Relaxed crystal structures

Sr4Cu2O7 (C2/m), relaxed in r2SCAN+U:
{"group": "C2/m", "cell": {"a": 12.946, "b": 3.692, "c": 7.959, "beta": 107.99}, "sites": [["Sr", "4i", 0.6408, 0, 0.3309], ["Sr", "4i", 0.6457, 0, 0.8111], ["Cu", "2a", 0, 0, 0], ["Cu", "2c", 0, 0, 0.5], ["O", "2d", 0, 0.5, 0.5], ["O", "4i", -0.0025, 0, 0.2277], ["O", "4i", 0.1523, 0, 0.0787], ["O", "4i", 0.1588, 0, 0.5783]]}
